Relaxed structures from a DFT study of interstitial H at the coincidence interface of NiAl(110) with Si-terminated 3C-SiC(111)

They can include metastable forms and reference structures, such as a clean host or a free molecule. Learned potentials proposed many of the starting structures, and made any amorphous part.

A periodic cell (Al60C56HNi60Si56), relaxed in r2SCAN with the first 48 atoms held:
233
Lattice="0 8.0993 0 -14.3177 0 0 -0.8607 0.5559 22.5271" pbc="T T T"
Ni -14.124 4.299 0.047
Ni -2.781 4.528 0.047
Al -9.763 6.338 0.011
Al -7.002 6.496 0.005
Ni -11.021 0.296 0.065
Ni -5.818 0.423 0.099
Ni -11.247 4.211 0.06
Ni -5.642 4.622 0.052
Ni -8.423 0.362 0.175
Si -0.983 2.911 19.941
Si -4.018 3.498 19.939
Si -2.995 0.574 19.981
Si -6.059 1.154 20.046
Si -12.248 2.318 19.992
Si -7.07 4.089 19.998
Si -10.185 4.643 19.998
Si -13.252 5.197 19.985
Si -1.98 5.768 19.963
Si -5.034 6.35 19.972
Si -8.126 6.944 19.963
Si -11.228 7.547 19.997
Si -14.271 8.115 19.969
Si -9.154 1.729 20.083
C -5.705 2.917 20.533
C -12.92 6.954 20.512
C -13.958 1.771 20.632
C -2.678 2.324 20.575
C -11.867 4.051 20.627
C -14.94 4.632 20.563
C -3.672 5.217 20.558
C -6.752 5.821 20.614
C -9.829 6.373 20.64
C -1.64 7.537 20.566
C -7.776 0.564 20.729
C -10.888 1.192 20.685
C -8.787 3.513 20.653
C -4.682 8.102 20.661
Ni -14.864 0.825 22.399
Ni -3.714 1.017 22.411
Al -13.605 2.851 22.443
Al -10.721 2.905 22.385
Al -2.242 3.004 22.447
Ni -9.293 4.966 22.406
Al -13.447 6.874 22.447
Al -7.948 3.015 22.503
Al -5.167 3.062 22.468
Al -2.092 6.977 22.46
Al -5.022 7.127 22.519
Al -1.279 0.378 1.841
Al -12.694 0.332 1.91
Al -4.182 0.424 1.941
Ni -14.182 2.372 1.929
Ni -2.78 2.427 1.885
Ni -5.648 2.453 1.94
Ni -14.106 6.423 1.863
Ni -11.241 6.398 1.93
Ni -2.698 6.471 1.933
Ni -11.273 2.332 1.977
Ni -8.47 2.387 1.976
Al -12.703 4.379 1.978
Al -9.839 4.389 1.989
Al -7.049 4.445 1.994
Al -1.285 4.425 1.958
Al -4.182 4.465 1.991
Ni -8.425 6.461 2.031
Ni -5.603 6.507 2.023
Al -9.848 0.352 2.094
Al -7.04 0.405 2.108
Ni -14.17 0.4 3.89
Ni -2.707 0.365 3.897
Al -1.316 2.399 3.95
Al -1.25 6.464 3.94
Ni -11.322 0.397 4.022
Ni -5.571 0.366 4.018
Al -12.741 2.395 3.982
Al -9.866 2.407 4.048
Al -7.012 2.418 4.049
Al -4.161 2.41 3.992
Ni -14.16 4.414 3.97
Ni -11.301 4.409 3.99
Ni -8.449 4.433 4.015
Ni -2.718 4.447 3.982
Ni -5.595 4.455 3.995
Al -9.89 6.442 4.046
Al -12.729 6.452 3.977
Al -4.135 6.466 3.988
Ni -8.449 0.378 4.109
Al -7.022 6.453 4.057
Al -1.282 0.387 5.934
Al -12.777 0.388 6.001
Al -4.115 0.385 5.978
Ni -14.199 2.425 5.986
Ni -2.726 2.429 6.045
Al -12.741 4.445 6.011
Al -4.16 4.422 5.994
Al -1.281 4.434 5.963
Ni -14.176 6.448 6.016
Ni -2.689 6.443 5.99
Ni -5.563 6.453 6.03
Al -9.905 0.389 6.066
Al -6.978 0.388 6.059
Ni -11.33 2.407 6.05
Ni -8.432 2.384 6.102
Ni -5.556 2.393 6.09
Al -9.884 4.437 6.055
Al -7.013 4.419 6.055
Ni -11.336 6.475 6.066
Ni -8.454 6.476 6.077
Ni -5.495 0.342 8.032
Ni -2.686 0.313 7.953
Ni -8.411 0.399 8.038
Ni -14.234 0.457 7.993
Al -12.809 2.442 8.022
Ni -14.23 4.427 7.996
Ni -2.702 4.465 7.95
Al -4.097 6.435 8.014
Ni -11.358 0.439 8.062
Al -9.899 2.432 8.092
Al -6.969 2.407 8.147
Al -4.107 2.383 8.142
Al -1.352 2.414 8.057
Ni -11.359 4.444 8.077
Ni -8.442 4.438 8.101
Ni -5.539 4.419 8.068
Al -12.792 6.498 8.084
Al -9.898 6.482 8.087
Al -6.974 6.452 8.055
Al -1.245 6.468 8.059
Al -4.078 0.335 10.03
Al -6.949 0.37 10.049
Al -1.323 0.398 10.013
Al -12.822 0.466 10.017
Ni -11.493 2.462 10.042
Al -4.099 4.398 10.018
Al -1.339 4.421 10.013
Al -12.826 4.506 10.007
Al -9.892 4.493 10.049
Ni -5.441 6.431 10.019
Ni -8.362 6.573 10.035
Al -9.866 0.432 10.053
Ni -8.527 2.368 10.137
Ni -14.322 2.488 10.056
Al -7.002 4.481 10.059
Ni -2.633 6.373 10.067
Ni -11.343 6.685 10.105
Ni -5.512 2.315 10.282
Ni -14.181 6.563 10.303
Ni -2.747 2.323 10.842
H -11.03 5.535 11.079
Si -12.191 2.284 12.319
Si -2.06 5.785 12.341
Si -5.125 6.337 12.327
Si -6.082 1.152 12.434
Si -9.13 1.719 12.393
Si -0.934 2.854 12.368
Si -13.304 5.219 12.434
Si -8.167 6.877 12.362
Si -11.199 7.432 12.415
Si -14.261 7.991 12.412
Si -3.023 0.539 12.475
Si -4.096 3.429 12.485
Si -7.143 4.01 12.493
Si -10.183 4.593 12.552
C -7.788 0.539 13.044
C -10.844 1.115 13.021
C -13.905 1.679 12.998
C -2.673 2.298 13.047
C -0.68 4.609 13.025
C -3.745 5.192 13.028
C -4.732 8.069 13.044
C -5.773 2.868 13.125
C -8.824 3.43 13.135
C -11.916 4.025 13.057
C -6.791 5.767 13.076
C -9.836 6.336 13.126
C -12.89 6.911 13.117
C -1.662 7.492 13.065
Si -7.793 0.554 14.949
Si -10.857 1.132 14.935
Si -13.924 1.707 14.917
Si -0.656 4.61 14.927
Si -3.724 5.193 14.932
Si -4.732 8.074 14.945
Si -2.682 2.3 14.955
Si -5.763 2.871 15.004
Si -8.822 3.443 15.011
Si -11.901 4.028 14.959
Si -6.78 5.771 14.957
Si -9.835 6.349 14.988
Si -12.899 6.918 14.982
Si -1.661 7.496 14.953
C -1.315 1.146 15.547
C -2.35 4.044 15.547
C -12.558 0.57 15.572
C -4.383 1.717 15.575
C -7.457 2.288 15.621
C -10.531 2.871 15.598
C -13.603 3.452 15.55
C -5.413 4.623 15.582
C -8.472 5.195 15.607
C -11.537 5.767 15.6
C -14.611 6.347 15.568
C -3.364 6.929 15.561
C -6.427 7.512 15.579
C -9.491 8.097 15.593
Si -1.321 1.153 17.444
Si -13.597 3.467 17.448
Si -2.342 4.053 17.439
Si -12.568 0.576 17.465
Si -4.385 1.725 17.474
Si -7.45 2.3 17.517
Si -10.523 2.881 17.499
Si -5.404 4.628 17.467
Si -8.468 5.197 17.485
Si -11.541 5.773 17.484
Si -14.608 6.356 17.461
Si -3.357 6.938 17.456
Si -6.422 7.521 17.47
Si -9.496 8.107 17.485
C -3.018 0.58 18.081
C -6.084 1.145 18.128
C -12.233 2.315 18.102
C -0.98 2.896 18.054
C -4.032 3.476 18.052
C -7.103 4.056 18.104
C -10.168 4.626 18.11
C -13.239 5.197 18.077
C -1.99 5.791 18.062
C -5.057 6.376 18.083
C -8.127 6.952 18.093
C -11.19 7.529 18.103
C -14.272 8.115 18.07
C -9.155 1.735 18.163

A slab (Al60C56HNi60Si56, net moment 1 μB), relaxed in r2SCAN with the first 48 atoms held:
233
Lattice="0 8.0993 0 -14.3177 0 0 0 0 33.24" pbc="T T F"
Si -14.271 0.016 14.029
Si -2.995 0.574 14.04
Si -0.983 2.911 14
Si -4.018 3.498 13.998
Si -13.252 5.197 14.044
Si -1.98 5.768 14.022
Si -5.034 6.35 14.031
Si -8.126 6.944 14.022
Si -6.059 1.154 14.105
Si -9.154 1.729 14.142
Si -12.248 2.318 14.051
Si -7.07 4.089 14.058
Si -10.185 4.643 14.057
Si -11.228 7.547 14.056
C -2.678 2.324 14.635
C -5.705 2.917 14.592
C -0.622 4.632 14.622
C -3.672 5.217 14.618
C -12.92 6.954 14.571
C -1.64 7.537 14.625
C -4.682 0.003 14.721
C -10.888 1.192 14.744
C -13.958 1.771 14.692
C -8.787 3.513 14.713
C -11.867 4.051 14.686
C -6.752 5.821 14.674
C -9.829 6.373 14.699
C -7.776 0.564 14.789
Al -10.721 2.905 16.445
Ni -0.546 0.825 16.458
Ni -3.714 1.017 16.47
Al -13.605 2.851 16.503
Al -2.242 3.004 16.506
Al -5.167 3.062 16.527
Ni -9.293 4.966 16.465
Al -13.447 6.874 16.506
Al -2.092 6.977 16.52
Al -7.948 3.015 16.563
Ni -12.108 4.766 16.646
Ni -0.666 4.854 16.634
Ni -3.642 5.084 16.633
Ni -6.503 5.178 16.638
Al -10.624 6.894 16.598
Al -7.863 7.052 16.592
Al -5.022 7.127 16.579
Ni -11.882 0.852 16.651
Ni -6.678 0.978 16.685
Ni -9.283 0.918 16.761
H -3.05 0.537 4.982
Si -3.042 0.545 6.468
Si -6.107 1.129 6.519
Si -9.177 1.706 6.526
Si -12.237 2.282 6.519
Si -0.999 2.856 6.51
Si -4.07 3.435 6.516
Si -7.137 4.016 6.525
Si -10.189 4.599 6.529
Si -13.257 5.172 6.512
Si -2.016 5.753 6.506
Si -5.089 6.335 6.512
Si -8.151 6.918 6.521
Si -11.214 7.49 6.519
Si -14.288 8.065 6.51
C -7.805 0.56 7.123
C -10.873 1.133 7.127
C -13.941 1.711 7.106
C -2.7 2.28 7.1
C -5.767 2.871 7.124
C -8.83 3.446 7.137
C -11.888 4.026 7.121
C -0.644 4.603 7.096
C -3.718 5.183 7.098
C -6.787 5.763 7.113
C -9.846 6.345 7.125
C -12.915 6.919 7.11
C -1.677 7.501 7.096
C -4.733 8.079 7.104
Si -7.802 0.567 9.028
Si -10.869 1.142 9.028
Si -13.94 1.717 9.009
Si -2.696 2.296 8.999
Si -5.762 2.876 9.027
Si -8.824 3.453 9.039
Si -11.887 4.032 9.026
Si -0.64 4.612 9.001
Si -3.713 5.192 9.003
Si -6.781 5.771 9.017
Si -9.844 6.352 9.027
Si -12.912 6.925 9.014
Si -1.666 7.502 8.997
Si -4.737 8.083 9.004
C -12.57 0.569 9.635
C -1.327 1.146 9.614
C -4.396 1.723 9.63
C -13.591 3.459 9.622
C -2.342 4.04 9.604
C -5.413 4.624 9.627
C -8.479 5.201 9.643
C -11.542 5.779 9.639
C -0.295 6.356 9.617
C -3.367 6.934 9.618
C -6.434 7.514 9.632
C -7.46 2.304 9.662
C -10.523 2.88 9.66
C -9.5 8.097 9.65
Si -9.499 0.006 11.547
Si -12.574 0.575 11.53
Si -1.327 1.154 11.507
Si -4.391 1.729 11.529
Si -13.593 3.471 11.516
Si -2.339 4.053 11.497
Si -5.405 4.628 11.522
Si -8.472 5.2 11.537
Si -11.544 5.78 11.537
Si -0.291 6.362 11.518
Si -3.358 6.942 11.515
Si -6.424 7.523 11.529
Si -7.451 2.308 11.569
Si -10.519 2.886 11.562
C -14.276 0.018 12.13
C -3.024 0.584 12.139
C -0.978 2.897 12.112
C -4.032 3.479 12.107
C -13.239 5.203 12.132
C -1.989 5.792 12.116
C -5.059 6.377 12.136
C -8.129 6.953 12.148
C -6.089 1.149 12.181
C -9.153 1.736 12.216
C -12.23 2.316 12.159
C -7.105 4.06 12.155
C -10.17 4.632 12.163
C -11.192 7.531 12.16
Al -2.14 0.928 18.433
Al -13.555 0.882 18.5
Al -5.041 0.973 18.535
Ni -0.726 2.916 18.514
Ni -6.505 3.006 18.52
Ni -3.637 2.977 18.472
Al -2.143 4.975 18.548
Ni -12.105 6.944 18.514
Ni -3.558 7.025 18.529
Ni -0.651 6.975 18.45
Ni -12.137 2.878 18.555
Ni -9.332 2.939 18.552
Al -13.569 4.925 18.568
Al -10.702 4.937 18.573
Al -7.903 4.996 18.581
Al -5.036 5.018 18.58
Ni -9.277 7.006 18.615
Ni -6.454 7.057 18.616
Al -10.706 0.899 18.679
Al -7.895 0.951 18.699
Ni -3.56 0.917 20.499
Ni -0.716 0.934 20.488
Al -2.153 2.941 20.545
Al -2.123 7.006 20.547
Ni -12.184 0.934 20.607
Ni -6.422 0.909 20.624
Al -13.606 2.939 20.571
Al -10.737 2.949 20.616
Al -7.874 2.959 20.614
Al -5.012 2.95 20.569
Ni -12.17 4.964 20.578
Ni -9.307 4.978 20.59
Ni -6.437 4.983 20.588
Ni -3.565 4.972 20.58
Ni -0.712 4.97 20.573
Al -13.594 6.997 20.558
Al -10.743 6.988 20.622
Al -7.868 6.996 20.647
Al -4.986 7.006 20.597
Ni -9.307 0.92 20.698
Al -13.625 0.923 22.589
Al -10.76 0.924 22.644
Al -7.85 0.923 22.649
Al -4.975 0.923 22.598
Al -2.139 0.923 22.558
Ni -12.187 2.949 22.64
Ni -9.305 2.936 22.647
Ni -6.419 2.939 22.627
Ni -3.561 2.954 22.608
Ni -0.719 2.954 22.619
Al -13.602 4.976 22.6
Al -10.742 4.974 22.615
Al -7.869 4.969 22.619
Al -4.998 4.968 22.605
Al -2.138 4.972 22.596
Ni -12.19 7.008 22.632
Ni -3.558 6.989 22.626
Ni -0.718 6.992 22.606
Ni -9.308 7.009 22.664
Ni -6.416 6.994 22.657
Ni -12.193 0.924 24.631
Ni -9.305 0.921 24.642
Ni -6.412 0.92 24.634
Ni -3.556 0.923 24.605
Ni -0.724 0.924 24.603
Al -13.611 2.947 24.646
Al -7.86 2.95 24.649
Al -4.994 2.949 24.638
Al -2.144 2.947 24.635
Ni -12.18 4.966 24.621
Ni -9.305 4.973 24.619
Ni -6.426 4.979 24.622
Ni -3.564 4.976 24.621
Ni -0.716 4.966 24.621
Al -13.61 6.995 24.64
Al -2.136 6.996 24.637
Al -10.742 2.949 24.654
Al -10.749 6.994 24.656
Al -7.864 6.996 24.663
Al -4.988 6.998 24.653
Ni -12.179 2.944 26.561
Ni -9.3 2.944 26.556
Ni -6.425 2.949 26.555
Ni -0.721 2.948 26.558
Ni -3.569 2.95 26.553
Ni -12.182 6.997 26.561
Ni -9.308 7.001 26.563
Ni -6.424 7.001 26.565
Ni -3.559 6.996 26.561
Ni -0.714 6.995 26.557
Al -13.613 0.922 26.748
Al -10.744 0.923 26.747
Al -7.862 0.924 26.745
Al -4.989 0.924 26.746
Al -2.141 0.923 26.744
Al -13.601 4.971 26.744
Al -10.737 4.971 26.742
Al -7.868 4.972 26.741
Al -5.001 4.973 26.743
Al -2.141 4.972 26.743

A slab (Al60C56HNi60Si56, net moment 1.9 μB), relaxed in r2SCAN with the first 48 atoms held:
233
Lattice="0 8.0993 0 -14.3177 0 0 0 0 33.24" pbc="T T F"
Si -14.271 0.016 14.029
Si -2.995 0.574 14.04
Si -0.983 2.911 14
Si -4.018 3.498 13.998
Si -13.252 5.197 14.044
Si -1.98 5.768 14.022
Si -5.034 6.35 14.031
Si -8.126 6.944 14.022
Si -6.059 1.154 14.105
Si -9.154 1.729 14.142
Si -12.248 2.318 14.051
Si -7.07 4.089 14.058
Si -10.185 4.643 14.057
Si -11.228 7.547 14.056
C -2.678 2.324 14.635
C -5.705 2.917 14.592
C -0.622 4.632 14.622
C -3.672 5.217 14.618
C -12.92 6.954 14.571
C -1.64 7.537 14.625
C -4.682 0.003 14.721
C -10.888 1.192 14.744
C -13.958 1.771 14.692
C -8.787 3.513 14.713
C -11.867 4.051 14.686
C -6.752 5.821 14.674
C -9.829 6.373 14.699
C -7.776 0.564 14.789
Al -10.721 2.905 16.445
Ni -0.546 0.825 16.458
Ni -3.714 1.017 16.47
Al -13.605 2.851 16.503
Al -2.242 3.004 16.506
Al -5.167 3.062 16.527
Ni -9.293 4.966 16.465
Al -13.447 6.874 16.506
Al -2.092 6.977 16.52
Al -7.948 3.015 16.563
Ni -12.108 4.766 16.646
Ni -0.666 4.854 16.634
Ni -3.642 5.084 16.633
Ni -6.503 5.178 16.638
Al -10.624 6.894 16.598
Al -7.863 7.052 16.592
Al -5.022 7.127 16.579
Ni -11.882 0.852 16.651
Ni -6.678 0.978 16.685
Ni -9.283 0.918 16.761
Si -3.041 0.544 6.502
Si -6.114 1.131 6.514
Si -9.178 1.706 6.527
Si -12.237 2.282 6.518
Si -0.994 2.859 6.505
Si -4.072 3.437 6.508
Si -7.138 4.016 6.524
Si -10.189 4.599 6.529
Si -13.256 5.172 6.512
Si -2.015 5.748 6.5
Si -5.09 6.333 6.505
Si -8.151 6.918 6.52
Si -11.214 7.49 6.52
Si -14.284 8.065 6.506
C -7.808 0.56 7.126
C -10.873 1.133 7.127
C -13.941 1.711 7.104
C -2.697 2.289 7.098
C -5.767 2.871 7.121
C -8.83 3.446 7.137
C -11.888 4.025 7.121
C -0.642 4.603 7.099
C -3.718 5.184 7.096
C -6.787 5.763 7.113
C -9.846 6.344 7.125
C -12.914 6.918 7.111
C -1.669 7.493 7.096
C -4.743 8.077 7.102
Si -7.803 0.567 9.029
Si -10.869 1.142 9.028
Si -13.94 1.717 9.007
Si -2.695 2.296 9.002
Si -5.763 2.876 9.024
Si -8.824 3.453 9.039
Si -11.887 4.032 9.025
Si -0.64 4.612 9.001
Si -3.713 5.192 9.001
Si -6.781 5.771 9.016
Si -9.844 6.352 9.028
Si -12.912 6.925 9.014
Si -1.666 7.501 9.001
Si -4.737 8.083 9.007
C -12.57 0.569 9.635
C -1.327 1.146 9.613
C -4.396 1.723 9.628
C -13.591 3.458 9.622
C -2.342 4.042 9.605
C -5.413 4.623 9.626
C -8.478 5.201 9.643
C -11.542 5.778 9.639
C -0.294 6.355 9.62
C -3.368 6.934 9.616
C -6.435 7.513 9.634
C -7.459 2.304 9.662
C -10.523 2.88 9.66
C -9.501 8.096 9.651
Si -9.499 0.006 11.548
Si -12.574 0.575 11.53
Si -1.327 1.154 11.507
Si -4.392 1.73 11.529
Si -13.593 3.47 11.516
Si -2.339 4.053 11.497
Si -5.405 4.628 11.521
Si -8.472 5.2 11.537
Si -11.544 5.78 11.538
Si -0.29 6.361 11.52
Si -3.358 6.942 11.515
Si -6.424 7.523 11.53
Si -7.451 2.308 11.568
Si -10.519 2.886 11.562
C -14.276 0.018 12.13
C -3.024 0.584 12.138
C -0.978 2.897 12.112
C -4.033 3.479 12.106
C -13.238 5.202 12.133
C -1.99 5.793 12.117
C -5.059 6.376 12.136
C -8.129 6.952 12.148
C -6.089 1.149 12.181
C -9.153 1.736 12.216
C -12.23 2.316 12.159
C -7.105 4.06 12.155
C -10.169 4.632 12.163
C -11.192 7.53 12.16
Al -2.138 0.927 18.432
Ni -0.649 6.975 18.448
Al -13.554 0.882 18.5
Al -5.041 0.972 18.534
Ni -0.725 2.916 18.515
Ni -6.505 3.005 18.521
Ni -3.636 2.976 18.473
Al -2.141 4.975 18.547
Ni -12.104 6.944 18.514
Ni -3.558 7.025 18.531
Ni -12.137 2.878 18.556
Ni -9.333 2.939 18.553
Al -13.569 4.925 18.568
Al -10.702 4.937 18.574
Al -7.904 4.996 18.581
Al -5.036 5.018 18.58
Ni -9.278 7.006 18.614
Ni -6.454 7.057 18.618
Al -10.706 0.9 18.679
Al -7.897 0.951 18.698
Ni -3.559 0.919 20.495
Ni -0.714 0.933 20.489
Al -2.15 2.941 20.543
Al -2.122 7.006 20.546
Ni -12.183 0.936 20.607
Ni -6.423 0.911 20.619
Al -13.606 2.939 20.572
Al -10.736 2.949 20.617
Al -7.877 2.96 20.611
Al -5.011 2.951 20.569
Ni -12.17 4.964 20.58
Ni -9.308 4.98 20.591
Ni -6.438 4.982 20.586
Ni -3.563 4.971 20.577
Ni -0.711 4.971 20.576
Al -13.593 6.997 20.557
Al -10.743 6.989 20.621
Al -7.867 6.996 20.647
Al -4.987 7.007 20.598
Ni -9.306 0.919 20.7
Al -13.625 0.923 22.589
Al -10.76 0.925 22.644
Al -4.975 0.925 22.593
Al -2.14 0.923 22.561
Ni -12.187 2.95 22.64
Ni -9.302 2.936 22.648
Ni -6.429 2.939 22.615
Ni -3.551 2.954 22.597
Ni -0.721 2.954 22.621
Al -13.602 4.976 22.601
Al -10.74 4.974 22.615
Al -7.867 4.969 22.622
Al -4.998 4.967 22.603
Al -2.14 4.973 22.6
Ni -12.189 7.008 22.628
Ni -3.56 6.99 22.625
Ni -0.72 6.992 22.6
Al -7.848 0.923 22.652
Ni -9.306 7.009 22.659
Ni -6.414 6.995 22.657
Ni -12.192 0.926 24.631
Ni -9.308 0.924 24.641
Ni -6.407 0.925 24.647
Ni -3.562 0.927 24.619
Ni -0.721 0.928 24.602
Al -13.611 2.947 24.647
Al -4.992 2.95 24.591
Al -2.148 2.947 24.649
Ni -12.179 4.966 24.621
Ni -9.306 4.97 24.619
Ni -6.423 4.973 24.639
Ni -3.566 4.97 24.638
Ni -0.714 4.963 24.622
Al -13.61 6.995 24.637
Al -4.988 6.997 24.645
Al -2.128 6.997 24.63
Al -10.741 2.95 24.655
Al -7.855 2.949 24.663
Al -10.748 6.994 24.652
Al -7.871 6.996 24.657
Ni -12.178 2.943 26.562
Ni -9.307 2.944 26.561
Ni -0.714 2.948 26.564
Ni -6.351 2.957 26.581
Ni -3.641 2.957 26.581
Ni -12.181 6.996 26.557
Ni -9.315 7 26.563
Ni -6.451 7.006 26.562
Ni -3.531 7.001 26.557
Ni -0.707 6.994 26.556
Al -13.61 0.922 26.75
Al -10.745 0.922 26.749
Al -7.871 0.93 26.737
Al -4.988 0.859 26.719
Al -2.13 0.93 26.735
Al -13.599 4.971 26.745
Al -10.738 4.971 26.744
Al -7.875 4.968 26.738
Al -5 5.044 26.717
Al -2.134 4.966 26.741
H -4.995 2.691 27.537

A slab (Al60C56HNi60Si56, net moment 1.9 μB), relaxed in r2SCAN with the first 48 atoms held:
233
Lattice="0 8.0993 0 -14.3177 0 0 0 0 33.24" pbc="T T F"
Si -14.271 0.016 14.029
Si -2.995 0.574 14.04
Si -0.983 2.911 14
Si -4.018 3.498 13.998
Si -13.252 5.197 14.044
Si -1.98 5.768 14.022
Si -5.034 6.35 14.031
Si -8.126 6.944 14.022
Si -6.059 1.154 14.105
Si -9.154 1.729 14.142
Si -12.248 2.318 14.051
Si -7.07 4.089 14.058
Si -10.185 4.643 14.057
Si -11.228 7.547 14.056
C -2.678 2.324 14.635
C -5.705 2.917 14.592
C -0.622 4.632 14.622
C -3.672 5.217 14.618
C -12.92 6.954 14.571
C -1.64 7.537 14.625
C -4.682 0.003 14.721
C -10.888 1.192 14.744
C -13.958 1.771 14.692
C -8.787 3.513 14.713
C -11.867 4.051 14.686
C -6.752 5.821 14.674
C -9.829 6.373 14.699
C -7.776 0.564 14.789
Al -10.721 2.905 16.445
Ni -0.546 0.825 16.458
Ni -3.714 1.017 16.47
Al -13.605 2.851 16.503
Al -2.242 3.004 16.506
Al -5.167 3.062 16.527
Ni -9.293 4.966 16.465
Al -13.447 6.874 16.506
Al -2.092 6.977 16.52
Al -7.948 3.015 16.563
Ni -12.108 4.766 16.646
Ni -0.666 4.854 16.634
Ni -3.642 5.084 16.633
Ni -6.503 5.178 16.638
Al -10.624 6.894 16.598
Al -7.863 7.052 16.592
Al -5.022 7.127 16.579
Ni -11.882 0.852 16.651
Ni -6.678 0.978 16.685
Ni -9.283 0.918 16.761
Si -3.041 0.544 6.502
Si -6.114 1.131 6.514
Si -9.178 1.706 6.527
Si -12.236 2.282 6.518
Si -0.994 2.859 6.505
Si -4.072 3.437 6.508
Si -7.138 4.016 6.524
Si -10.189 4.599 6.529
Si -13.256 5.172 6.512
Si -2.015 5.748 6.5
Si -5.09 6.333 6.505
Si -8.151 6.918 6.52
Si -11.214 7.49 6.52
Si -14.284 8.065 6.506
C -7.808 0.56 7.126
C -10.873 1.133 7.127
C -13.941 1.711 7.104
C -2.697 2.289 7.098
C -5.767 2.871 7.121
C -8.83 3.446 7.137
C -11.888 4.025 7.122
C -0.642 4.603 7.099
C -3.718 5.184 7.096
C -6.787 5.763 7.113
C -9.846 6.344 7.125
C -12.914 6.918 7.111
C -1.669 7.493 7.096
C -4.743 8.077 7.102
Si -7.803 0.567 9.029
Si -10.869 1.142 9.028
Si -13.94 1.717 9.008
Si -2.695 2.296 9.002
Si -5.763 2.876 9.024
Si -8.824 3.453 9.039
Si -11.887 4.032 9.025
Si -0.64 4.612 9.001
Si -3.713 5.192 9.001
Si -6.781 5.771 9.016
Si -9.844 6.352 9.028
Si -12.912 6.925 9.014
Si -1.666 7.501 9.001
Si -4.737 8.083 9.007
C -12.57 0.569 9.635
C -1.327 1.146 9.613
C -4.396 1.723 9.628
C -13.591 3.458 9.622
C -2.342 4.042 9.605
C -5.413 4.623 9.626
C -8.478 5.201 9.643
C -11.542 5.779 9.639
C -0.294 6.355 9.62
C -3.368 6.934 9.616
C -6.435 7.513 9.634
C -7.459 2.304 9.662
C -10.523 2.88 9.66
C -9.501 8.096 9.651
Si -9.499 0.006 11.548
Si -12.573 0.575 11.53
Si -1.327 1.154 11.507
Si -4.392 1.73 11.529
Si -13.593 3.471 11.516
Si -2.34 4.053 11.497
Si -5.405 4.628 11.521
Si -8.472 5.2 11.537
Si -11.544 5.78 11.538
Si -0.29 6.361 11.52
Si -3.358 6.942 11.515
Si -6.424 7.523 11.53
Si -7.451 2.308 11.568
Si -10.519 2.886 11.562
C -14.276 0.018 12.13
C -3.024 0.584 12.138
C -0.978 2.897 12.112
C -4.033 3.479 12.106
C -13.238 5.202 12.133
C -1.99 5.793 12.117
C -5.059 6.376 12.136
C -8.129 6.953 12.148
C -6.089 1.149 12.181
C -9.153 1.736 12.216
C -12.23 2.316 12.159
C -7.105 4.06 12.155
C -10.169 4.632 12.163
C -11.192 7.531 12.16
Al -2.14 0.929 18.432
Ni -0.65 6.976 18.448
Al -13.554 0.883 18.5
Al -5.042 0.973 18.535
Ni -0.725 2.916 18.514
Ni -6.505 3.007 18.52
Ni -3.638 2.977 18.471
Al -2.143 4.975 18.546
Ni -12.104 6.945 18.515
Ni -3.558 7.026 18.527
Ni -12.136 2.878 18.556
Ni -9.331 2.938 18.555
Al -13.569 4.925 18.568
Al -10.702 4.937 18.571
Al -7.902 4.996 18.579
Al -5.036 5.018 18.58
Ni -9.277 7.004 18.616
Ni -6.455 7.058 18.618
Al -10.705 0.9 18.68
Al -7.895 0.951 18.7
Ni -3.561 0.919 20.498
Ni -0.715 0.936 20.487
Al -2.154 2.942 20.544
Al -2.122 7.008 20.543
Ni -12.181 0.936 20.608
Ni -6.423 0.909 20.627
Al -13.606 2.94 20.569
Al -10.735 2.951 20.618
Al -7.874 2.96 20.616
Al -5.011 2.951 20.567
Ni -12.168 4.966 20.579
Ni -9.306 4.983 20.579
Ni -6.439 4.984 20.589
Ni -3.564 4.974 20.577
Ni -0.713 4.971 20.571
Al -13.593 6.998 20.557
Al -10.742 6.991 20.624
Al -7.869 6.999 20.649
Al -4.987 7.008 20.596
Ni -9.306 0.925 20.704
Al -13.625 0.926 22.586
Al -4.974 0.927 22.595
Al -2.139 0.927 22.555
Ni -9.305 2.944 22.648
Ni -6.419 2.942 22.623
Ni -12.187 2.953 22.636
Ni -3.562 2.956 22.606
Ni -0.717 2.957 22.617
Al -13.604 4.979 22.597
Al -10.74 4.978 22.615
Al -7.869 4.972 22.619
Al -4.996 4.971 22.602
Al -2.138 4.975 22.594
Ni -12.187 7.01 22.632
Ni -3.555 6.993 22.618
Ni -0.719 6.995 22.597
Al -10.756 0.926 22.654
Al -7.853 0.924 22.659
Ni -9.308 7.013 22.666
Ni -6.418 6.996 22.657
Ni -12.202 0.927 24.632
Ni -6.403 0.922 24.636
Ni -3.554 0.931 24.603
Ni -0.725 0.933 24.601
Al -10.746 2.943 24.648
Al -7.855 2.944 24.644
Al -13.612 2.953 24.645
Al -4.991 2.955 24.637
Al -2.144 2.954 24.63
Ni -12.187 4.974 24.622
Ni -9.305 4.963 24.616
Ni -6.417 4.986 24.623
Ni -3.561 4.981 24.62
Ni -0.718 4.971 24.62
Al -13.621 7.001 24.629
Al -4.976 7.004 24.642
Al -2.135 7.004 24.632
Ni -9.305 0.891 24.686
Al -10.753 6.99 24.662
Al -7.86 6.99 24.668
Ni -9.3 2.943 26.536
Ni -12.22 7.01 26.546
Ni -12.184 2.959 26.565
Ni -6.418 2.964 26.559
Ni -3.565 2.962 26.552
Ni -0.725 2.96 26.557
Ni -9.306 7.007 26.614
Ni -6.385 7.014 26.551
Ni -3.554 7.007 26.559
Ni -0.718 7.005 26.556
Al -10.761 0.94 26.741
Al -7.844 0.941 26.74
Al -4.98 0.94 26.75
Al -2.14 0.934 26.741
Al -10.739 4.972 26.718
Al -7.865 4.973 26.718
Al -2.141 4.983 26.744
Al -13.621 0.938 26.752
Al -13.609 4.98 26.752
Al -4.992 4.982 26.75
H -9.304 6.009 27.791
